Relaxed crystal structures

Sc3MgAl (Cmcm), relaxed in r2SCAN+rVV10:
{"group": "Cmcm", "cell": {"a": 4.838, "b": 18.508, "c": 4.839}, "sites": [["Sc", "4c", 0, 0.0566, 0.25], ["Sc", "4c", 0, 0.2499, 0.25], ["Sc", "4c", 0, 0.4429, 0.25], ["Mg", "4c", 0, 0.6538, 0.25], ["Al", "4c", 0, 0.8448, 0.25]]}

Sc3MgAl (Cmcm), relaxed in r2SCAN+rVV10:
{"group": "Cmcm", "cell": {"a": 3.487, "b": 25.324, "c": 4.92}, "sites": [["Sc", "4c", 0, 0.052, 0.25], ["Sc", "4c", 0, 0.2377, 0.25], ["Mg", "4c", 0, 0.4512, 0.25], ["Al", "4c", 0, 0.6444, 0.25], ["Sc", "4c", 0, 0.8487, 0.25]]}

Sc3Mg2 (Cmcm), relaxed in r2SCAN+rVV10:
{"group": "Cmcm", "cell": {"a": 3.464, "b": 26.426, "c": 5.129}, "sites": [["Sc", "4c", 0, 0.0435, 0.25], ["Sc", "4c", 0, 0.2384, 0.25], ["Mg", "4c", 0, 0.4446, 0.25], ["Mg", "4c", 0, 0.6408, 0.25], ["Sc", "4c", 0, 0.8441, 0.25]]}

Sc3MgAl (Cmcm), relaxed in PBEsol:
{"group": "Cmcm", "cell": {"a": 4.746, "b": 18.79, "c": 4.743}, "sites": [["Sc", "4c", 0, 0.0578, 0.25], ["Sc", "4c", 0, 0.25, 0.25], ["Sc", "4c", 0, 0.4426, 0.25], ["Mg", "4c", 0, 0.6541, 0.25], ["Al", "4c", 0, 0.8439, 0.25]]}

CrB4 (Pnnm), relaxed in r2SCAN+rVV10:
{"group": "Pnnm", "cell": {"a": 4.699, "b": 5.443, "c": 2.842}, "sites": [["Cr", "2a", 0, 0, 0], ["B", "4g", 0.1628, 0.3687, 0], ["B", "4g", 0.226, 0.6806, 0]]}

V5Mo4Al (P4/mmm), relaxed in r2SCAN+rVV10:
{"group": "P4/mmm", "cell": {"a": 3.087, "c": 14.974}, "sites": [["V", "1a", 0, 0, 0], ["V", "2g", 0, 0, 0.2009], ["V", "2g", 0, 0, 0.3968], ["Mo", "2h", 0.5, 0.5, 0.1014], ["Mo", "2h", 0.5, 0.5, 0.3048], ["Al", "1d", 0.5, 0.5, 0.5]]}

V5Mo4Al (C2/m), relaxed in r2SCAN+rVV10:
{"group": "C2/m", "cell": {"a": 9.112, "b": 4.292, "c": 7.59, "beta": 106.73}, "sites": [["Al", "2a", 0, 0, 0], ["V", "2d", 0, 0.5, 0.5], ["Mo", "4i", 0.098, 0, 0.6981], ["V", "4i", 0.201, 0, 0.3955], ["V", "4i", 0.3121, 0, 0.0996], ["Mo", "4i", 0.3906, 0, 0.7933]]}

Rh4SnSb3 (Pm), relaxed in r2SCAN+rVV10:
{"group": "Pm", "cell": {"a": 5.89, "b": 3.886, "c": 6.393, "beta": 90.03}, "sites": [["Rh", "1a", 0, 0, 0], ["Rh", "1a", 0.4969, 0, 0.8938], ["Rh", "1b", 0.0143, 0.5, 0.3882], ["Rh", "1b", 0.5085, 0.5, 0.4952], ["Sn", "1a", 0.8079, 0, 0.6014], ["Sb", "1a", 0.3091, 0, 0.286], ["Sb", "1b", 0.1969, 0.5, 0.7814], ["Sb", "1b", 0.703, 0.5, 0.1028]]}

CsK4CuAs2 (P63/mmc), relaxed in r2SCAN+rVV10:
{"group": "P6_3/mmc", "cell": {"a": 5.792, "c": 18.66}, "sites": [["Cs", "2c", "1/3", "2/3", 0.25], ["K", "4e", 0, 0, 0.1431], ["K", "4f", "1/3", "2/3", 0.0489], ["Cu", "2d", "1/3", "2/3", 0.75], ["As", "4f", "1/3", "2/3", 0.6257]]}
